Relaxed point defects in Cs4SnSe4 (Pnma)

Each is one defect in a periodic cell, named by the atoms that it adds and removes. Nearby atoms may have rearranged, and its site needn't be the most stable one. Unless it was free, the lattice is the bulk crystal's, which may come from another functional.

Se in place of one Cs atom (Cs31Se33Sn8, charge +1), loosely relaxed in r2SCAN:
72
Lattice="0 10.8464 -9.2683 0 10.8464 9.2683 15.6594 0 0" pbc="T T T"
Cs 11.272 10.202 -7.685
Se 6.26 11.574 -7.603
Sn 13.037 13.507 -6.78
Cs 3.103 10.131 -6.421
Se 14.296 11.414 -6.107
Se 10.679 13.423 -5.781
Cs 1.135 13.551 -4.947
Se 10.615 8.038 -4.678
Cs 14.36 8.107 -4.556
Cs 7.96 10.57 -4.647
Se 4.7 14.106 -4.648
Se 2.067 16.947 -3.892
Se 4.873 8.255 -3.625
Se 1.307 6.088 -3.254
Se 1.293 10.301 -3.341
Cs 12.335 11.377 -3.056
Cs 11.977 15.632 -3.086
Cs 12.34 4.862 -2.998
Sn 2.513 8.214 -2.583
Sn 10.4 8.109 -2.118
Sn 10.343 19.025 -2.12
Cs 4.357 5.012 -1.631
Cs 4.303 11.416 -1.512
Se 9.2 10.22 -1.403
Cs 4.618 15.758 -1.397
Se 9.088 16.964 -1.35
Se 9.17 6.037 -1.335
Se 12.743 18.959 -1.196
Se 12.76 8.129 -1.126
Cs 6.522 8.168 -0.179
Se 12.853 2.729 -0.056
Se 2.785 8.246 -0.053
Se 12.886 13.505 -0.057
Cs 15.553 10.675 -0.027
Cs 0.079 15.889 0.006
Se 2.675 18.619 -0.035
Cs 9.112 13.552 0.088
Cs 0.278 5.451 0.219
Cs 6.64 19.064 0.208
Cs 8.983 2.751 0.257
Se 2.679 2.56 0.942
Se 2.927 13.548 1.161
Se 6.49 11.456 1.389
Se 6.188 4.928 1.455
Se 6.539 15.623 1.468
Cs 11.258 5.988 1.577
Cs 11.188 10.264 1.586
Cs 11.277 16.806 1.564
Sn 4.953 2.829 1.963
Sn 5.289 13.533 2.174
Sn 13.093 13.514 2.5
Cs 3.543 9.969 3.013
Cs 3.433 16.766 3.129
Se 14.342 15.586 3.237
Se 14.168 4.778 3.324
Se 14.281 11.411 3.267
Se 10.724 13.565 3.485
Se 3.857 5.449 3.961
Cs 1.289 13.471 4.53
Cs 7.589 5.966 4.634
Se 10.549 8.209 4.593
Cs 7.94 11.042 4.644
Cs 14.355 8.101 4.699
Se 5.075 13.586 4.72
Cs 7.95 16.154 4.666
Se 1.459 10.085 5.983
Se 5.334 8.456 6.096
Cs 12.171 11.466 6.212
Sn 2.938 8.238 6.769
Cs 4.582 11.611 7.649
Se 9.161 10.278 7.945
Cs 15.466 10.75 9.116

Se in place of one Cs atom (Cs31Se33Sn8, charge +3), loosely relaxed in r2SCAN:
72
Lattice="0 10.8464 -9.2683 0 10.8464 9.2683 15.6594 0 0" pbc="T T T"
Cs 11.279 10.335 -7.673
Se 6.13 11.485 -7.556
Sn 4.795 13.47 -6.941
Sn 13.558 13.487 -6.842
Cs 3.228 9.804 -6.222
Se 14.817 11.38 -6.067
Se 1.301 12.947 -5.664
Se 11.356 13.722 -5.716
Se 15.487 14.909 -5.614
Se 10.674 8.015 -4.692
Cs 7.712 10.101 -4.591
Se 3.72 13.707 -4.618
Cs 14.384 8.03 -4.525
Se 4.891 8.241 -3.446
Se 1.242 10.334 -3.32
Se 1.392 6.117 -3.216
Se 1.123 16.968 -3.224
Cs 12.257 4.828 -3.095
Cs 12.496 11.351 -2.946
Cs 12.535 15.895 -2.884
Sn 2.511 8.263 -2.495
Sn 10.353 19.126 -2.155
Sn 10.411 8.073 -2.136
Cs 4.581 5.015 -1.846
Cs 4.313 11.513 -1.547
Cs 4.235 15.708 -1.5
Se 9.221 16.968 -1.513
Se 9.243 10.197 -1.449
Se 9.148 5.995 -1.34
Se 12.767 8.037 -1.124
Se 12.686 19.187 -1.105
Cs 15.519 21.243 -0.189
Cs 6.542 8.199 -0.082
Se 12.903 13.606 -0.08
Cs 6.559 18.909 -0.103
Se 13.37 2.891 -0.036
Cs 15.597 5.901 -0.041
Se 2.719 8.331 0.041
Cs 0.159 11.18 0.042
Cs 9.11 13.593 -0.035
Se 2.77 18.881 0.034
Cs 0.184 16.022 0.081
Cs 8.819 2.759 0.321
Se 2.916 13.558 1.215
Se 6.519 11.49 1.319
Se 6.492 15.655 1.347
Se 2.276 2.211 1.382
Se 5.905 4.683 1.53
Cs 11.304 6.027 1.529
Cs 11.281 10.347 1.514
Cs 11.261 16.852 1.506
Sn 5.32 13.558 2.123
Sn 13.102 13.609 2.47
Cs 2.999 6.209 3.078
Cs 3.499 10.33 3.068
Cs 3.456 16.714 3.079
Se 14.306 15.681 3.247
Se 14.3 11.534 3.251
Se 10.725 13.607 3.436
Cs 8.08 11.158 4.514
Cs 8.082 16.006 4.53
Cs 7.668 6.146 4.566
Se 10.642 8.323 4.562
Cs 1.248 13.59 4.6
Se 5.144 13.559 4.686
Cs 14.374 8.405 4.814
Se 4.85 8.009 5.751
Se 1.481 10.313 6.029
Cs 12.194 11.584 6.2
Sn 2.492 8.122 6.767
Cs 4.688 11.236 7.509
Se 9.106 10.35 7.951

Se in place of one Cs atom (Cs31Se33Sn8, charge -1), loosely relaxed in r2SCAN:
72
Lattice="0 10.8464 -9.2683 0 10.8464 9.2683 15.6594 0 0" pbc="T T T"
Se 6.518 11.476 -7.873
Cs 11.434 10.143 -7.773
Sn 13.079 13.447 -6.788
Cs 3.489 10.305 -6.207
Se 14.431 11.476 -5.961
Se 10.695 13.331 -5.855
Cs 1.461 13.837 -4.98
Se 10.588 8.112 -4.775
Cs 8.003 11.006 -4.713
Cs 7.707 5.566 -4.646
Se 5.165 13.5 -4.563
Cs 14.414 8.075 -4.545
Se 4.933 8.086 -3.596
Se 1.359 10.218 -3.357
Se 1.48 17.073 -3.265
Se 1.329 6.006 -3.152
Cs 11.951 15.574 -3.201
Cs 12.333 11.354 -3.065
Cs 12.384 4.811 -2.98
Sn 2.57 8.14 -2.561
Sn 10.386 8.099 -2.218
Sn 10.311 18.89 -2.228
Cs 4.479 11.367 -1.624
Cs 4.498 15.712 -1.6
Cs 4.43 4.928 -1.513
Se 9.194 5.998 -1.465
Se 9.016 16.848 -1.479
Se 9.175 10.185 -1.444
Se 12.699 18.771 -1.278
Se 12.733 8.106 -1.198
Se 12.949 2.571 -0.081
Cs 6.572 8.098 -0.118
Se 12.834 13.528 -0.112
Cs 15.385 16.322 -0.139
Se 2.889 8.269 -0.044
Cs 0.176 10.885 -0.023
Cs 0.273 0.282 0.128
Cs 9.159 2.612 0.053
Cs 9.046 13.479 0.062
Se 2.561 18.845 0.196
Cs 6.624 18.999 0.171
Cs 0.56 5.461 0.451
Se 3.011 2.628 1.048
Se 2.896 13.507 1.103
Se 6.621 4.745 1.301
Se 6.456 11.392 1.431
Se 6.469 15.571 1.365
Cs 11.258 10.208 1.509
Cs 11.091 16.741 1.543
Cs 11.136 5.876 1.557
Sn 5.33 2.76 2.149
Sn 5.237 13.489 2.141
Sn 13.072 13.525 2.44
Cs 3.507 9.846 3.126
Cs 3.341 16.751 3.089
Se 14.303 11.449 3.182
Se 14.277 15.626 3.167
Se 14.128 4.747 3.25
Se 10.732 13.503 3.49
Se 1.971 6.627 3.716
Se 10.479 8.11 4.487
Cs 1.294 13.525 4.462
Cs 7.256 5.807 4.6
Cs 14.461 8.128 4.601
Cs 7.991 11.062 4.629
Se 5.08 13.622 4.688
Se 1.42 10.344 6.131
Se 5.075 8.306 6.19
Cs 12.353 11.278 6.22
Sn 2.675 8.343 6.961
Cs 4.673 11.613 7.626
Se 9.213 10.159 7.88

Se in place of one Cs atom (Cs31Se33Sn8, charge -3), loosely relaxed in r2SCAN:
72
Lattice="0 10.8464 -9.2683 0 10.8464 9.2683 15.6594 0 0" pbc="T T T"
Se 6.568 11.497 -7.908
Cs 11.446 10.037 -7.686
Sn 13.042 13.393 -6.802
Cs 3.537 10.358 -6.166
Se 14.422 11.437 -5.962
Se 10.695 13.136 -5.803
Cs 1.276 13.736 -4.82
Se 10.684 8.027 -4.693
Cs 14.612 8.068 -4.551
Cs 7.895 10.821 -4.623
Se 5.079 13.464 -4.604
Cs 7.801 5.552 -4.543
Se 5.344 8.202 -3.932
Se 1.6 6.085 -3.38
Se 1.497 10.234 -3.329
Cs 12.028 15.539 -3.074
Cs 12.327 4.724 -2.956
Cs 12.445 11.308 -3.015
Se 1.741 16.818 -2.994
Sn 2.951 8.185 -2.562
Sn 10.517 8.049 -2.138
Sn 10.423 18.862 -2.093
Cs 5.189 15.856 -1.887
Cs 4.432 4.933 -1.531
Cs 4.315 11.522 -1.542
Se 9.363 10.161 -1.355
Se 9.067 16.837 -1.437
Se 9.302 6.003 -1.283
Se 12.894 8.032 -1.219
Se 12.773 18.696 -1.064
Cs 6.534 8.179 -0.312
Se 12.94 2.42 -0.091
Cs 9.21 2.575 0.016
Cs 0.01 5.579 0.028
Cs 0.026 10.401 0.009
Se 12.93 13.501 -0.048
Se 2.702 8.094 0.146
Cs 9.196 13.395 0.145
Cs 0.175 16.141 0.091
Cs 6.629 19.038 0.109
Cs 0.341 0.259 0.186
Se 2.832 19.125 0.228
Se 3.013 2.804 1.136
Se 3.053 13.689 1.174
Se 6.691 4.777 1.376
Se 6.501 11.414 1.407
Se 6.706 15.584 1.4
Cs 11.522 10.034 1.603
Cs 11.131 16.661 1.62
Sn 5.39 2.752 2.139
Cs 10.35 5.673 2.2
Sn 5.399 13.56 2.183
Se 1.132 7.965 2.298
Sn 13.14 13.478 2.514
Cs 3.633 16.911 3.003
Se 13.988 4.746 3.187
Cs 3.383 10.396 3.169
Se 14.465 11.472 3.236
Cs 3.862 6.12 3.28
Se 14.258 15.625 3.26
Se 10.783 13.38 3.539
Cs 1.357 13.627 4.522
Se 10.763 8.202 4.654
Cs 7.861 10.666 4.669
Se 5.231 13.588 4.741
Cs 14.62 7.916 4.828
Se 5.052 8.41 6.007
Se 1.367 10.262 6.206
Cs 12.498 11.149 6.219
Sn 2.677 8.22 6.949
Cs 4.505 11.565 7.707
Se 9.296 10.149 7.944

Se in place of one Cs atom (Cs31Se33Sn8, charge +2, atomic moments summing to 0.6 μB), loosely relaxed in r2SCAN:
72
Lattice="0 10.8464 -9.2683 0 10.8464 9.2683 15.6594 0 0" pbc="T T T"
Se 6.372 11.476 -7.831
Cs 11.21 10.354 -7.724
Sn 5.22 13.484 -6.903
Cs 3.352 10.053 -6.157
Se 15.199 11.991 -5.962
Se 11.274 13.462 -5.741
Se 1.597 13.096 -5.634
Se 10.629 8.116 -4.732
Cs 14.399 8.028 -4.538
Cs 7.619 10.48 -4.537
Se 4.865 13.549 -4.437
Se 4.913 8.177 -3.432
Se 1.426 6.009 -3.274
Se 1.244 10.165 -3.236
Se 1.084 16.94 -3.141
Cs 12.215 4.791 -3.044
Cs 12.499 11.34 -2.96
Cs 12.438 15.823 -3.023
Sn 2.535 8.13 -2.46
Sn 10.397 8.089 -2.177
Sn 10.333 19.061 -2.165
Cs 4.593 4.948 -1.773
Cs 4.249 11.448 -1.538
Cs 4.2 15.649 -1.545
Se 9.158 6.009 -1.394
Se 9.252 10.2 -1.415
Se 9.196 16.93 -1.447
Se 12.757 8.048 -1.172
Se 12.683 19.13 -1.13
Cs 15.513 5.771 -0.164
Cs 6.56 8.155 -0.067
Se 12.875 13.568 -0.062
Cs 6.524 18.913 -0.111
Cs 15.506 21.38 -0.079
Se 13.188 2.717 -0.049
Cs 9.069 13.559 -0.024
Se 2.752 8.136 0.077
Cs 0.127 11.02 0.072
Cs 0.094 16.003 0.113
Se 2.68 18.91 0.064
Cs 9.053 2.766 0.247
Se 2.852 13.541 1.217
Se 6.446 11.465 1.326
Se 6.435 15.616 1.32
Se 6.183 4.734 1.433
Se 2.608 2.51 1.487
Cs 11.278 10.277 1.53
Cs 11.248 16.85 1.504
Cs 11.254 6.042 1.615
Sn 5.25 13.535 2.131
Sn 13.511 3.011 2.437
Sn 13.05 13.571 2.484
Cs 2.935 5.854 3.124
Cs 3.442 10.218 3.066
Cs 3.468 16.809 3.062
Se 14.585 5.143 3.206
Se 14.273 11.513 3.272
Se 14.255 15.644 3.282
Se 10.68 13.564 3.457
Cs 8.003 11.047 4.512
Cs 8.018 16.096 4.512
Se 10.54 8.217 4.551
Cs 1.257 13.562 4.58
Cs 7.511 5.802 4.685
Se 5.12 13.55 4.687
Cs 14.3 8.328 4.779
Se 4.779 8.009 5.774
Se 1.377 10.295 6.048
Cs 12.186 11.504 6.215
Sn 2.438 8.133 6.79
Cs 4.6 11.289 7.532
Se 9.079 10.291 7.891

Se in place of one Cs atom (Cs31Se33Sn8, charge -2, atomic moments summing to 0.6 μB), loosely relaxed in r2SCAN:
72
Lattice="0 10.8464 -9.2683 0 10.8464 9.2683 15.6594 0 0" pbc="T T T"
Se 6.552 11.46 -7.876
Cs 11.463 10.035 -7.703
Sn 13.063 13.395 -6.794
Cs 3.504 10.368 -6.164
Se 14.45 11.44 -5.956
Se 10.717 13.134 -5.809
Cs 1.274 13.777 -4.841
Se 10.64 8.027 -4.705
Cs 14.496 8.057 -4.591
Cs 7.937 10.905 -4.613
Se 5.051 13.44 -4.599
Cs 7.833 5.495 -4.534
Se 5.143 8.195 -3.622
Se 1.51 6.069 -3.31
Se 1.41 10.228 -3.314
Cs 12.032 15.534 -3.07
Cs 12.303 4.707 -2.972
Cs 12.444 11.322 -3.013
Se 1.735 16.839 -3.036
Sn 2.738 8.179 -2.589
Sn 10.522 8.052 -2.146
Sn 10.445 18.862 -2.103
Cs 5.2 15.859 -1.886
Cs 4.474 4.928 -1.515
Cs 4.347 11.517 -1.53
Se 9.363 10.165 -1.369
Se 9.085 16.841 -1.438
Se 9.299 6.007 -1.295
Se 12.902 8.038 -1.229
Se 12.806 18.701 -1.094
Se 12.964 2.445 -0.08
Cs 6.663 8.17 -0.136
Cs 9.212 2.558 0.029
Cs 15.562 5.451 0.004
Cs 0.007 10.556 0.011
Se 12.951 13.485 -0.038
Se 2.919 8.13 0.05
Cs 0.154 16.167 0.056
Cs 6.649 19.037 0.053
Cs 0.318 0.222 0.159
Cs 9.196 13.417 0.154
Se 2.843 19.113 0.23
Se 3.012 2.798 1.129
Se 3.04 13.68 1.19
Se 6.692 4.748 1.392
Se 6.501 11.439 1.427
Se 6.677 15.618 1.421
Cs 11.506 10.053 1.598
Cs 11.17 16.668 1.594
Sn 5.383 2.727 2.144
Se 1.187 7.953 2.05
Cs 10.4 5.668 2.183
Sn 5.389 13.58 2.196
Sn 13.152 13.473 2.521
Cs 3.598 16.894 3.013
Se 14.001 4.753 3.209
Cs 3.407 10.397 3.188
Cs 3.892 6.105 3.297
Se 14.461 11.455 3.251
Se 14.293 15.608 3.267
Se 10.796 13.396 3.538
Cs 1.356 13.599 4.536
Se 10.789 8.202 4.645
Cs 14.661 7.933 4.717
Cs 7.888 10.663 4.678
Se 5.202 13.61 4.754
Se 5.054 8.41 5.985
Se 1.37 10.244 6.181
Cs 12.505 11.152 6.236
Sn 2.689 8.218 6.947
Cs 4.508 11.555 7.716
Se 9.323 10.149 7.944

Se in place of one Sn atom (Cs32Se33Sn7, charge +2), relaxed in r2SCAN:
72
Lattice="0 10.8464 -9.2683 0 10.8464 9.2683 15.6594 0 0" pbc="T T T"
Se 7.733 10.631 -8.588
Cs 11.214 10.273 -7.603
Se 5.512 13.357 -6.867
Sn 13.103 13.571 -6.779
Cs 3.506 10.316 -6.224
Se 14.286 11.464 -6.041
Se 10.744 13.587 -5.737
Cs 7.864 10.744 -4.813
Cs 1.246 13.527 -4.786
Se 10.463 7.865 -4.537
Cs 14.368 8.119 -4.545
Se 5.178 13.557 -4.522
Se 4.851 8.165 -3.616
Se 1.283 10.22 -3.289
Se 1.3 16.869 -3.331
Se 1.326 6.025 -3.166
Cs 12.275 4.873 -3.05
Cs 12.414 11.516 -2.996
Cs 12.405 15.677 -2.967
Sn 2.521 8.149 -2.518
Sn 10.396 8.289 -2.054
Sn 10.334 18.888 -2.017
Cs 4.22 15.597 -1.56
Cs 4.575 4.989 -1.506
Se 9.253 10.425 -1.484
Cs 4.163 11.52 -1.547
Se 8.924 6.127 -1.409
Se 9.218 16.741 -1.43
Se 12.719 8.176 -1.065
Se 12.654 19.038 -1.029
Cs 6.39 8.628 -0.436
Cs 6.366 18.531 -0.36
Se 12.943 2.749 -0.068
Cs 15.497 5.736 0.025
Se 2.761 8.166 0.036
Cs 15.647 10.927 0.042
Se 12.846 13.568 -0.003
Cs 0.068 16.112 0.027
Se 2.732 18.905 0.031
Cs 15.454 21.401 -0.019
Cs 9.342 2.776 0.109
Cs 8.975 13.57 0.215
Se 7.931 5.866 0.746
Se 2.687 13.541 1.225
Se 3.411 2.658 1.304
Se 6.278 11.512 1.387
Se 6.261 15.601 1.409
Cs 11.378 6.079 1.635
Cs 11.209 16.805 1.634
Cs 11.124 10.361 1.659
Sn 5.052 13.546 2.22
Sn 13.064 13.573 2.545
Cs 3.193 10.219 3.039
Cs 3.66 5.821 3.083
Cs 3.205 16.849 3.061
Se 14.328 4.791 3.275
Se 14.24 11.465 3.296
Se 14.295 15.655 3.274
Se 10.691 13.605 3.545
Cs 8.02 5.371 4.43
Cs 7.453 10.729 4.582
Cs 7.677 16.104 4.556
Cs 1.183 13.54 4.68
Cs 14.352 8.171 4.773
Se 10.429 8.428 4.763
Se 4.93 13.535 4.777
Se 4.87 8.07 5.692
Se 1.337 10.218 6.086
Cs 12.169 11.463 6.215
Sn 2.519 8.091 6.744
Cs 4.538 11.272 7.76
Se 8.876 10.243 7.874

Se in place of one Sn atom (Cs32Se33Sn7, charge +3, atomic moments summing to 0.6 μB), relaxed in r2SCAN:
72
Lattice="0 10.8464 -9.2683 0 10.8464 9.2683 15.6594 0 0" pbc="T T T"
Se 7.842 10.56 -8.511
Cs 11.3 10.252 -7.56
Se 5.504 13.464 -6.999
Sn 13.148 13.58 -6.77
Cs 3.293 10.26 -6.235
Se 14.351 11.483 -6.016
Se 10.789 13.59 -5.739
Cs 7.929 10.569 -4.805
Se 5.256 13.539 -4.701
Cs 1.198 13.556 -4.662
Se 10.468 7.798 -4.501
Cs 14.329 8.112 -4.517
Se 4.809 8.261 -3.615
Se 1.256 16.878 -3.265
Se 1.326 6.041 -3.186
Se 1.229 10.245 -3.244
Cs 12.269 4.846 -3.031
Cs 12.404 11.504 -2.974
Cs 12.436 15.684 -2.948
Sn 2.486 8.172 -2.508
Sn 10.377 8.249 -2.024
Sn 10.337 18.901 -2.009
Cs 4.613 5.042 -1.663
Se 9.228 10.383 -1.466
Cs 4.157 11.502 -1.516
Cs 4.189 15.613 -1.519
Se 8.889 6.077 -1.399
Se 9.219 16.755 -1.44
Se 12.693 8.148 -1.032
Se 12.655 19.051 -1.029
Cs 6.369 8.581 -0.413
Cs 6.371 18.54 -0.355
Se 12.999 2.738 -0.059
Cs 15.387 21.404 -0.054
Cs 15.422 5.745 -0.03
Se 2.734 8.169 0.045
Se 12.842 13.574 0.014
Se 2.732 18.928 0.047
Cs 9.423 2.731 0.09
Cs 15.621 10.938 0.076
Cs 0.049 16.118 0.078
Cs 8.998 13.565 0.186
Se 7.914 5.784 0.762
Se 3.429 2.7 1.25
Se 2.698 13.548 1.213
Se 6.296 11.507 1.362
Se 6.286 15.599 1.397
Cs 11.209 16.802 1.628
Cs 11.371 6.074 1.669
Cs 11.135 10.373 1.652
Sn 5.071 13.543 2.188
Sn 13.059 13.578 2.563
Cs 3.391 5.978 3.043
Cs 3.194 10.274 3.039
Cs 3.238 16.826 3.067
Se 14.37 4.812 3.27
Se 14.238 11.477 3.321
Se 14.279 15.66 3.306
Se 10.679 13.593 3.552
Cs 8.094 5.508 4.435
Cs 7.519 10.784 4.544
Cs 7.824 15.932 4.514
Se 4.939 13.524 4.746
Cs 1.181 13.55 4.684
Cs 14.336 8.196 4.777
Se 10.443 8.469 4.778
Se 4.84 8.028 5.672
Se 1.347 10.231 6.09
Cs 12.171 11.477 6.222
Sn 2.505 8.099 6.762
Cs 4.594 11.234 7.662
Se 8.849 10.242 7.883

Se in place of one Sn atom (Cs32Se33Sn7, charge +1, atomic moments summing to 0.6 μB), loosely relaxed in r2SCAN:
72
Lattice="0 10.8464 -9.2683 0 10.8464 9.2683 15.6594 0 0" pbc="T T T"
Se 6.383 11.485 -7.942
Cs 11.248 10.149 -7.612
Se 5.114 13.376 -7.071
Sn 13.113 13.478 -6.783
Cs 3.253 10.362 -6.27
Se 14.337 11.389 -6.045
Se 10.759 13.449 -5.745
Cs 1.269 13.544 -4.738
Se 10.477 7.806 -4.551
Cs 7.68 10.783 -4.645
Cs 14.38 8.076 -4.488
Se 5.15 13.644 -4.52
Se 4.831 8.304 -3.554
Se 1.348 16.875 -3.296
Se 1.392 6.049 -3.171
Se 1.229 10.241 -3.191
Cs 12.324 4.807 -3.024
Cs 12.453 11.472 -2.993
Cs 12.314 15.693 -3.007
Sn 2.518 8.19 -2.451
Sn 10.412 8.219 -2.062
Sn 10.356 18.93 -2.148
Cs 4.207 11.592 -1.557
Cs 4.428 15.757 -1.586
Cs 4.672 5.026 -1.517
Se 8.92 6.049 -1.461
Se 9.141 16.821 -1.47
Se 9.302 10.36 -1.438
Se 12.724 8.085 -1.055
Se 12.724 18.949 -1.15
Cs 6.407 8.625 -0.38
Se 12.895 2.659 -0.067
Cs 6.5 18.927 -0.132
Cs 15.465 21.479 -0.084
Se 12.909 13.561 -0.027
Cs 0.1 16.173 0.015
Se 2.715 18.98 0.041
Cs 0.115 5.317 0.072
Se 2.774 8.151 0.103
Cs 0.018 10.866 0.117
Cs 9.048 13.59 0.128
Cs 9.189 2.516 0.154
Se 7.895 5.731 0.674
Se 2.926 2.787 1.066
Se 2.801 13.621 1.207
Se 6.392 11.555 1.421
Se 6.396 15.684 1.397
Cs 11.253 16.792 1.509
Cs 11.354 5.949 1.586
Cs 11.184 10.316 1.667
Sn 5.171 13.62 2.186
Sn 13.115 13.565 2.523
Cs 3.561 5.924 3.118
Cs 3.322 10.299 3.052
Cs 3.366 16.913 3.086
Se 14.304 4.717 3.274
Se 14.296 11.486 3.327
Se 14.306 15.669 3.257
Se 10.736 13.575 3.498
Cs 8.069 5.268 4.421
Cs 7.949 15.822 4.504
Se 10.576 8.136 4.575
Cs 1.247 13.594 4.618
Cs 14.361 8.105 4.708
Cs 7.622 10.577 4.676
Se 5.012 13.569 4.74
Se 4.891 8.156 5.768
Se 1.292 10.202 5.992
Cs 12.161 11.382 6.206
Sn 2.518 8.132 6.758
Cs 4.308 11.445 7.655
Se 9.135 10.153 7.92

Cs in place of one Se atom (Cs33Se31Sn8, charge +1), relaxed in r2SCAN:
72
Lattice="0 10.8464 -9.2683 0 10.8464 9.2683 15.6594 0 0" pbc="T T T"
Cs 11.188 10.337 -7.766
Se 6.338 11.48 -7.843
Sn 13.224 13.557 -6.874
Se 14.593 11.513 -6.219
Cs 3.453 10.236 -6.059
Se 10.925 13.557 -5.8
Se 10.604 8.146 -4.819
Cs 7.664 10.945 -4.664
Cs 7.665 16.168 -4.663
Cs 14.457 8.034 -4.514
Se 4.909 13.556 -4.548
Cs 1.214 13.556 -4.227
Se 4.94 8.179 -3.381
Cs 12.361 11.343 -3.161
Cs 12.361 15.771 -3.16
Cs 12.245 4.839 -3.066
Se 1.299 10.113 -3.142
Se 1.3 17 -3.142
Se 1.47 5.917 -2.86
Sn 2.623 8.124 -2.303
Sn 10.278 8.137 -2.281
Sn 2.623 18.99 -2.303
Sn 10.278 18.976 -2.281
Cs 4.885 4.959 -1.757
Cs 4.514 11.435 -1.571
Cs 4.515 15.676 -1.571
Se 9.114 6.037 -1.479
Se 9.157 10.252 -1.493
Se 9.157 16.861 -1.492
Se 12.634 8.151 -1.262
Se 12.635 18.963 -1.263
Se 12.93 2.712 -0.144
Se 12.985 13.557 -0.122
Cs 6.635 8.136 0.047
Cs 9.114 13.557 -0.01
Cs 6.636 18.976 0.047
Cs 15.366 6.68 0.113
Cs 0.298 11.201 0.106
Cs 0.298 15.91 0.106
Cs 15.368 20.43 0.115
Cs 8.914 2.711 0.21
Se 2.879 8.342 0.233
Se 2.879 18.768 0.233
Cs 0.882 2.71 0.364
Se 2.935 13.556 1.224
Se 6.338 4.787 1.427
Cs 11.292 10.283 1.445
Se 6.51 11.472 1.377
Se 6.509 15.64 1.376
Cs 11.293 16.831 1.446
Cs 11.186 5.931 1.503
Sn 4.841 2.71 2.028
Sn 5.334 13.556 2.15
Sn 13.151 13.557 2.437
Se 14.593 4.754 3.051
Cs 3.451 6.03 3.21
Cs 3.479 10.328 3.25
Se 14.337 11.469 3.242
Se 14.338 15.644 3.242
Cs 3.478 16.784 3.249
Se 10.776 13.557 3.395
Se 10.604 8.122 4.45
Cs 8.122 10.991 4.471
Cs 8.12 16.124 4.472
Cs 1.264 13.556 4.642
Se 5.146 13.557 4.699
Cs 14.458 8.234 4.755
Se 4.939 8.083 5.887
Cs 12.245 11.428 6.203
Se 1.469 10.35 6.41
Cs 4.886 11.306 7.51
Se 9.114 10.23 7.79

Cs in place of one Se atom (Cs33Se31Sn8, charge +3), relaxed in r2SCAN:
72
Lattice="0 10.8464 -9.2683 0 10.8464 9.2683 15.6594 0 0" pbc="T T T"
Cs 11.242 10.288 -7.766
Se 6.276 11.461 -7.792
Sn 13.175 13.556 -6.927
Sn 5.612 13.556 -6.753
Se 14.57 11.509 -6.325
Cs 3.162 10.186 -6.074
Se 10.89 13.557 -5.839
Se 10.608 8.013 -4.798
Cs 7.702 10.178 -4.684
Se 4.283 13.555 -4.707
Cs 14.447 7.96 -4.468
Cs 0.657 13.556 -3.966
Se 4.892 8.254 -3.443
Cs 12.304 11.295 -3.203
Cs 12.305 15.819 -3.203
Cs 12.208 4.812 -3.116
Se 1.239 10.07 -3.086
Se 1.239 17.041 -3.086
Se 1.558 5.848 -2.773
Sn 2.617 8.106 -2.277
Sn 10.259 8.066 -2.258
Sn 2.618 19.005 -2.277
Sn 10.26 19.048 -2.258
Cs 5.084 5.037 -1.917
Se 9.015 5.997 -1.459
Se 9.153 10.214 -1.526
Cs 4.422 11.444 -1.525
Cs 4.422 15.667 -1.525
Se 9.155 16.9 -1.524
Se 12.598 8.083 -1.258
Se 12.599 19.032 -1.257
Se 12.819 2.71 -0.19
Se 13.017 13.557 -0.167
Cs 9.145 13.557 -0.099
Cs 6.631 8.233 -0.01
Cs 6.631 18.879 -0.009
Cs 0.672 2.714 0.069
Cs 9.107 2.711 0.106
Cs 15.4 6.817 0.132
Cs 15.402 20.3 0.131
Se 2.963 8.369 0.242
Cs 0.306 11.225 0.151
Cs 0.307 15.888 0.151
Se 2.962 18.743 0.242
Se 2.958 13.556 1.222
Se 6.543 11.477 1.333
Se 6.542 15.637 1.333
Cs 11.32 10.301 1.406
Cs 11.322 16.813 1.406
Se 6.275 4.805 1.477
Cs 11.243 5.979 1.503
Sn 5.369 13.556 2.112
Sn 13.177 13.556 2.399
Se 14.571 4.757 2.942
Cs 3.161 6.078 3.195
Se 14.34 11.474 3.243
Se 14.342 15.637 3.244
Cs 3.501 10.363 3.251
Se 10.792 13.557 3.319
Cs 3.499 16.748 3.252
Cs 8.233 11.151 4.414
Cs 8.232 15.963 4.414
Se 10.608 8.255 4.47
Cs 7.703 6.085 4.585
Cs 1.275 13.556 4.621
Se 5.198 13.557 4.665
Cs 14.448 8.307 4.801
Se 4.894 8.011 5.827
Cs 12.208 11.455 6.152
Se 1.562 10.417 6.495
Cs 5.086 11.229 7.351
Se 9.016 10.27 7.81
